Relaxed crystal structures

In3I2Br (Cmcm), relaxed in r2SCAN:
{"group": "Cmcm", "cell": {"a": 4.761, "b": 12.798, "c": 14.281}, "sites": [["In", "4c", 0, 0.3935, 0.25], ["In", "8f", 0, 0.3937, 0.5955], ["Br", "4c", 0, 0.1592, 0.25], ["I", "8f", 0, 0.1426, 0.5811]]}

In3BrCl2 (Cm), relaxed in r2SCAN:
{"group": "Cm", "cell": {"a": 8.028, "b": 12.546, "c": 4.755, "beta": 124.67}, "sites": [["In", "2a", 0.53, 0, 0.47], ["In", "4b", 0.4546, 0.3423, 0.5559], ["Br", "2a", 0.108, 0, 0.2127], ["Cl", "4b", -0.1023, 0.3193, -0.0011]]}

InCl (Cm), relaxed in r2SCAN:
{"group": "Cm", "cell": {"a": 7.993, "b": 12.342, "c": 4.531, "beta": 125.39}, "sites": [["In", "2a", 0.53, 0, 0.47], ["In", "4b", 0.4451, 0.352, 0.4592], ["Cl", "2a", 0.1243, 0, 0.156], ["Cl", "4b", -0.1036, 0.3173, -0.0664]]}

Cu3BrCl2 (Imm2), relaxed in r2SCAN:
{"group": "Imm2", "cell": {"a": 3.864, "b": 11.596, "c": 5.434}, "sites": [["Cu", "2b", 0, 0.5, 0.232], ["Cu", "4d", 0, 0.172, 0.2742], ["Br", "2a", 0, 0, 0.0111], ["Cl", "4d", 0, 0.3304, 0.0103]]}

Cu3I2Br (Imm2), relaxed in r2SCAN:
{"group": "Imm2", "cell": {"a": 4.191, "b": 12.551, "c": 5.869}, "sites": [["Cu", "2b", 0, 0.5, 0.279], ["Cu", "4d", 0, 0.1619, 0.2535], ["Br", "2a", 0, 0, 0.0114], ["I", "4d", 0, 0.3354, 0.0127]]}

Ca2H3Br (P63/mmc), relaxed in r2SCAN:
{"group": "P6_3/mmc", "cell": {"a": 3.887, "c": 13.753}, "sites": [["Ca", "4f", "1/3", "2/3", 0.0922], ["H", "2a", 0, 0, 0], ["H", "4f", "1/3", "2/3", 0.9256], ["Br", "2b", 0, 0, 0.25]]}
